Relaxed structures: P63mc GaN(0001)A on P-3m1 CaMg2N2(0001)

4 cells of GaN(0001)A on 3 of CaMg2N2(0001), with [2-1-10] along [1-100]; the film is strained by −4.1% and −4.1% in the plane and +2.1% along its normal. The learned potential PET-MAD placed the film on the substrate, for up to three pairs of terminations. DFT then relaxed up to 6 Å on each side of the interface, with the rest of the substrate held and the rest of the film rigid, and the same atoms of each slab alone.

The interface (9 Ca, 36 Ga, 18 Mg and 54 N atoms), relaxed in r2SCAN+rVV10:
117
Lattice="0 6.1023 0 -5.2847 -3.0511 0 0 0 53.76" pbc="T T F"
Mg -3.523 -2.032 6.564
Mg -1.761 1.019 6.564
Mg 0 4.07 6.564
N -5.284 -1.016 7.156
N -1.761 -1.016 7.156
N -3.522 2.035 7.156
Ca -5.278 -3.047 8.757
Ca -3.517 0.004 8.757
Ca -1.755 3.055 8.757
N -5.284 1.017 10.383
N -1.761 1.017 10.383
N -3.522 4.068 10.383
Mg -5.284 -1.017 10.928
Mg -1.761 -1.017 10.928
Mg -3.523 2.034 10.928
Mg -3.523 -2.034 12.618
Mg -1.762 1.017 12.618
Mg 0 4.068 12.618
N -1.762 -1.017 13.176
N -3.523 2.034 13.176
N 0 2.034 13.176
Ca -3.523 0 14.792
Ca 0 0 14.792
Ca -1.762 3.051 14.792
N -3.523 -2.034 16.409
N -1.762 1.017 16.409
N 0 4.068 16.409
Mg -1.762 -1.017 16.967
Mg -3.523 2.034 16.967
Mg 0 2.034 16.967
Mg -3.551 -2.043 18.661
Mg -5.264 0.998 18.661
Mg -1.755 1.045 18.661
N -1.762 -1.017 19.222
N -3.523 2.034 19.221
N 0 2.034 19.235
Ca -3.393 -0.03 20.832
Ca -1.801 3.179 20.832
Ca -0.092 6.004 20.832
N -5.166 0.964 22.386
N -1.776 1.147 22.386
N -3.629 3.991 22.386
Mg 0 2.034 22.6
Mg -3.524 2.034 22.747
Mg -1.763 -1.018 23.843
Ga -4.201 -2.374 24.541
Ga -4.654 0.601 24.541
Ga -1.718 1.772 24.541
N -3.524 2.034 25.016
N -3.472 -0.775 25.072
N -0.699 0.341 25.072
N -1.118 3.484 25.072
Ga -3.504 -0.948 26.99
Ga -0.833 0.455 26.99
Ga -3.525 2.034 27.033
Ga -0.953 3.543 26.989
N -4.358 -2.511 27.7
N -1.763 -1.018 27.726
N -4.456 0.534 27.7
N -1.759 1.977 27.7
Ga -4.405 -2.543 29.641
Ga -1.763 -1.017 29.641
Ga -4.405 0.508 29.641
Ga -1.763 2.034 29.641
N -3.525 -1.017 30.352
N -0.883 0.508 30.352
N -3.525 2.034 30.352
N -0.883 3.559 30.352
Ga -3.525 -1.017 32.285
Ga -0.883 0.508 32.285
Ga -3.525 2.034 32.285
Ga -0.883 3.56 32.285
N -4.405 -2.542 32.997
N -1.763 -1.017 32.997
N -4.405 0.509 32.997
N -1.763 2.034 32.997
Ga -4.405 -2.543 34.93
Ga -1.763 -1.017 34.93
Ga -4.405 0.508 34.93
Ga -1.763 2.034 34.93
N -3.525 -1.017 35.641
N -0.883 0.508 35.641
N -3.525 2.034 35.641
N -0.883 3.559 35.641
Ga -3.525 -1.017 37.575
Ga -0.883 0.508 37.575
Ga -3.525 2.034 37.575
Ga -0.883 3.56 37.575
N -4.405 -2.542 38.286
N -1.763 -1.017 38.286
N -4.405 0.509 38.286
N -1.763 2.034 38.286
Ga -4.405 -2.543 40.219
Ga -1.763 -1.017 40.219
Ga -4.405 0.508 40.219
Ga -1.763 2.034 40.219
N -3.525 -1.017 40.93
N -0.883 0.508 40.93
N -3.525 2.034 40.93
N -0.883 3.559 40.93
Ga -3.524 -1.018 42.827
Ga -0.898 0.535 42.879
Ga -3.491 2.034 42.879
Ga -0.897 3.533 42.879
N -1.762 -1.017 43.504
N -4.405 0.509 43.503
N -4.405 3.558 43.503
N -1.762 2.034 43.73
Ga -4.354 -2.459 45.409
Ga -1.859 -1.017 45.411
Ga -4.354 0.424 45.408
Ga -1.76 2.033 45.871
N -3.524 -1.018 46.156
N -0.825 0.412 46.25
N -3.632 2.033 46.246
N -0.826 3.653 46.247
Ga -5.282 2.032 47.22

The strained slab of P63mc GaN(0001)A alone (36 Ga and 36 N atoms), relaxed in r2SCAN+rVV10:
72
Lattice="0 6.1023 0 -5.2847 -3.0511 0 0 0 35.84" pbc="T T F"
Ga -4.438 -2.49 6.668
Ga -4.435 0.457 6.667
Ga -1.704 2.038 6.667
N -3.425 -1.017 6.984
N -0.935 0.424 6.984
N -3.526 2.036 7.018
N -0.932 3.65 6.983
Ga -3.491 -1.014 8.926
Ga -0.901 0.483 8.926
Ga -0.9 3.593 8.926
Ga -3.525 2.037 9.05
N -4.414 -2.527 9.663
N -1.764 -1.014 9.692
N -4.413 0.499 9.663
N -1.749 2.038 9.663
Ga -4.406 -2.537 11.605
Ga -1.764 -1.011 11.605
Ga -4.406 0.514 11.605
Ga -1.764 2.04 11.605
N -3.526 -1.011 12.316
N -0.883 0.514 12.316
N -3.526 2.04 12.316
N -0.883 3.566 12.316
Ga -3.526 -1.011 14.25
Ga -0.883 0.514 14.25
Ga -3.526 2.04 14.25
Ga -0.883 3.566 14.25
N -4.406 -2.537 14.962
N -1.764 -1.011 14.962
N -4.406 0.515 14.962
N -1.764 2.04 14.962
Ga -4.406 -2.537 16.895
Ga -1.764 -1.011 16.895
Ga -4.406 0.514 16.895
Ga -1.764 2.04 16.895
N -3.526 -1.011 17.606
N -0.883 0.514 17.606
N -3.526 2.04 17.606
N -0.883 3.566 17.606
Ga -3.526 -1.011 19.539
Ga -0.883 0.514 19.539
Ga -3.526 2.04 19.539
Ga -0.883 3.566 19.539
N -4.406 -2.537 20.251
N -1.764 -1.011 20.251
N -4.406 0.515 20.251
N -1.764 2.04 20.251
Ga -4.406 -2.537 22.184
Ga -1.764 -1.011 22.184
Ga -4.406 0.514 22.184
Ga -1.764 2.04 22.184
N -3.526 -1.011 22.895
N -0.883 0.514 22.895
N -3.526 2.04 22.895
N -0.883 3.566 22.895
Ga -3.525 -1.011 24.791
Ga -0.898 0.541 24.844
Ga -3.492 2.04 24.844
Ga -0.898 3.538 24.844
N -4.406 -2.538 25.468
N -1.762 -1.011 25.469
N -4.406 0.515 25.468
N -1.763 2.04 25.695
Ga -4.355 -2.453 27.373
Ga -1.86 -1.011 27.375
Ga -4.355 0.43 27.372
Ga -1.761 2.039 27.836
N -3.525 -1.012 28.12
N -0.826 0.418 28.214
N -3.633 2.039 28.21
N -0.827 3.659 28.212
Ga -5.283 2.038 29.185

The interface (9 Ca, 36 Ga, 18 Mg and 54 N atoms), relaxed in r2SCAN+rVV10:
117
Lattice="0 6.1023 0 -5.2847 -3.0511 0 0 0 56" pbc="T T F"
Mg -3.523 -2.032 7.077
Mg -1.761 1.019 7.077
Mg 0 4.07 7.077
N -5.284 -1.016 7.669
N -1.761 -1.016 7.669
N -3.522 2.035 7.669
Ca -5.278 -3.047 9.27
Ca -3.517 0.004 9.27
Ca -1.755 3.055 9.27
N -5.284 1.017 10.896
N -1.761 1.017 10.896
N -3.522 4.068 10.896
Mg -5.284 -1.017 11.441
Mg -1.761 -1.017 11.441
Mg -3.523 2.034 11.441
Mg -3.523 -2.034 13.131
Mg -1.762 1.017 13.131
Mg 0 4.068 13.131
N -1.762 -1.017 13.689
N -3.523 2.034 13.689
N 0 2.034 13.689
Ca -3.523 0 15.305
Ca 0 0 15.305
Ca -1.762 3.051 15.305
N -3.523 -2.034 16.922
N -1.762 1.017 16.922
N 0 4.068 16.922
Mg -1.762 -1.017 17.48
Mg -3.523 2.034 17.48
Mg 0 2.034 17.48
Mg -3.523 -2.029 19.191
Mg -1.756 1.014 19.19
Mg -0.004 4.065 19.19
N -1.762 -1.017 19.728
N -3.523 2.034 19.733
N 0 2.034 19.727
Ca -3.524 0.026 21.377
Ca -5.261 3.039 21.377
Ca -1.783 3.037 21.377
N -3.523 -2.01 22.901
N -1.739 1.005 22.901
N -0.02 4.056 22.902
Mg -1.762 -1.017 23.526
Mg 0 2.035 23.534
Mg -3.523 2.035 23.705
N -3.52 2.034 25.734
Ga -2.717 0.646 26.899
Ga -5.123 2.032 26.899
Ga -2.72 3.423 26.899
N -1.758 5.085 27.333
Ga -5.281 -1.018 27.39
N -4.398 0.512 27.849
N -1.763 2.034 27.849
N -4.399 3.555 27.849
Ga -1.758 5.085 29.55
Ga -4.397 0.514 29.757
Ga -1.765 2.034 29.757
Ga -4.397 3.554 29.757
N -5.281 -1.017 30.44
N -2.621 0.476 30.391
N -2.62 3.591 30.391
N -0.033 5.085 30.391
Ga -5.281 -1.017 32.345
Ga -2.639 0.508 32.345
Ga -5.281 2.034 32.345
Ga -2.639 3.559 32.345
N -4.401 0.508 33.056
N -1.759 2.034 33.056
N -4.401 3.559 33.056
N -1.759 5.085 33.056
Ga -4.401 0.508 34.99
Ga -1.758 2.034 34.99
Ga -4.401 3.559 34.99
Ga -1.758 5.085 34.99
N -5.281 -1.017 35.702
N -2.639 0.509 35.702
N -5.281 2.034 35.702
N -2.639 3.56 35.702
Ga -5.281 -1.017 37.635
Ga -2.639 0.508 37.635
Ga -5.281 2.034 37.635
Ga -2.639 3.559 37.635
N -4.401 0.508 38.346
N -1.759 2.034 38.346
N -4.401 3.559 38.346
N -1.759 5.085 38.346
Ga -4.401 0.508 40.279
Ga -1.758 2.034 40.279
Ga -4.401 3.559 40.279
Ga -1.758 5.085 40.279
N -5.281 -1.017 40.991
N -2.639 0.509 40.991
N -5.281 2.034 40.991
N -2.639 3.56 40.991
Ga -5.281 -1.017 42.924
Ga -2.639 0.508 42.924
Ga -5.281 2.034 42.924
Ga -2.639 3.559 42.924
N -4.401 0.508 43.635
N -1.759 2.034 43.635
N -4.401 3.559 43.635
N -1.759 5.085 43.635
Ga -4.409 -2.526 45.572
Ga -4.409 0.493 45.571
Ga -1.738 2.034 45.572
Ga -1.758 5.085 45.568
N -5.28 -1.017 46.253
N -2.634 0.5 46.268
N -2.634 3.568 46.269
N -0.007 5.085 46.269
Ga -2.729 0.666 48.203
Ga -5.089 2.031 48.2
Ga -2.732 3.39 48.2
Ga -5.277 -1.019 48.258
N -4.413 -2.52 48.891
N -4.413 0.482 48.89
N -1.726 2.03 48.89

The strained slab of P63mc GaN(0001)A alone (36 Ga and 36 N atoms), relaxed in r2SCAN+rVV10:
72
Lattice="0 6.1023 0 -5.2847 -3.0511 0 0 0 38.4" pbc="T T F"
N -3.52 2.035 7.602
Ga -2.727 0.661 8.764
Ga -5.106 2.034 8.764
Ga -2.726 3.408 8.764
N -1.759 5.086 9.219
Ga -5.281 -1.017 9.398
N -4.395 0.518 9.749
N -1.769 2.034 9.749
N -4.395 3.55 9.749
Ga -1.757 -1.015 11.405
Ga -4.392 0.524 11.654
Ga -1.773 2.036 11.654
Ga -4.392 3.548 11.654
N -5.281 -1.015 12.331
N -2.617 0.473 12.284
N -2.616 3.599 12.284
N -0.039 5.087 12.284
Ga -5.28 -1.013 14.232
Ga -2.638 0.512 14.232
Ga -5.28 2.038 14.232
Ga -2.638 3.563 14.232
N -4.4 -2.539 14.943
N -1.758 -1.013 14.943
N -4.4 0.512 14.943
N -1.758 2.038 14.943
Ga -4.4 -2.539 16.877
Ga -1.757 -1.013 16.877
Ga -4.4 0.512 16.877
Ga -1.757 2.038 16.877
N -5.281 -1.013 17.588
N -2.638 0.513 17.588
N -5.281 2.038 17.588
N -2.638 3.564 17.588
Ga -5.28 -1.013 19.521
Ga -2.638 0.512 19.521
Ga -5.28 2.038 19.521
Ga -2.638 3.563 19.521
N -4.4 -2.539 20.232
N -1.758 -1.013 20.232
N -4.4 0.512 20.232
N -1.758 2.038 20.232
Ga -4.4 -2.539 22.166
Ga -1.757 -1.013 22.166
Ga -4.4 0.512 22.166
Ga -1.757 2.038 22.166
N -5.281 -1.013 22.878
N -2.638 0.513 22.878
N -5.281 2.038 22.878
N -2.638 3.564 22.878
Ga -5.28 -1.013 24.811
Ga -2.638 0.512 24.811
Ga -5.28 2.038 24.811
Ga -2.638 3.563 24.811
N -4.4 -2.539 25.522
N -1.758 -1.013 25.522
N -4.4 0.512 25.522
N -1.758 2.038 25.522
Ga -4.408 -2.522 27.459
Ga -1.757 -1.013 27.455
Ga -4.408 0.497 27.458
Ga -1.737 2.038 27.459
N -5.279 -1.013 28.14
N -2.633 0.504 28.155
N -2.633 3.572 28.155
N -0.006 5.09 28.155
Ga -5.276 -1.015 30.145
Ga -2.728 0.67 30.09
Ga -5.088 2.035 30.087
Ga -2.731 3.394 30.087
N -4.412 -2.516 30.778
N -4.412 0.486 30.776
N -1.725 2.035 30.776
